Relaxed crystal structures

FeCoNi3 (Cmcm), relaxed in OFR2:
{"group": "Cmcm", "cell": {"a": 3.541, "b": 17.259, "c": 3.472}, "sites": [["Fe", "4c", 0, 0.1495, 0.25], ["Co", "4c", 0, 0.9502, 0.25], ["Ni", "4c", 0, 0.3511, 0.25], ["Ni", "4c", 0, 0.5495, 0.25], ["Ni", "4c", 0, 0.7496, 0.25]]}

FeCo2Ni8 (C2/m), relaxed in r2SCAN:
{"group": "C2/m", "cell": {"a": 12.636, "b": 3.503, "c": 5.473, "beta": 104.32}, "sites": [["Fe", "2a", 0, 0, 0], ["Co", "4i", 0.2728, 0, 0.3682], ["Ni", "4i", 0.091, 0, 0.4514], ["Ni", "4i", 0.1826, 0, 0.9114], ["Ni", "4i", 0.364, 0, 0.8163], ["Ni", "4i", 0.4526, 0, 0.2732]]}

CoNi6Al (Fm-3m), relaxed in r2SCAN:
{"group": "Fm-3m", "cell": {"a": 7.02}, "sites": [["Co", "4a", 0, 0, 0], ["Al", "4b", 0.5, 0.5, 0.5], ["Ni", "24d", 0, 0.25, 0.25]]}

FeCo4Ni8 (I4/m), relaxed in r2SCAN:
{"group": "I4/m", "cell": {"a": 8.903, "c": 3.504}, "sites": [["Fe", "2a", 0, 0, 0], ["Co", "8h", 0.3874, 0.076, 0], ["Ni", "8h", 0.2303, 0.8456, 0], ["Ni", "8h", 0.4633, 0.6934, 0]]}
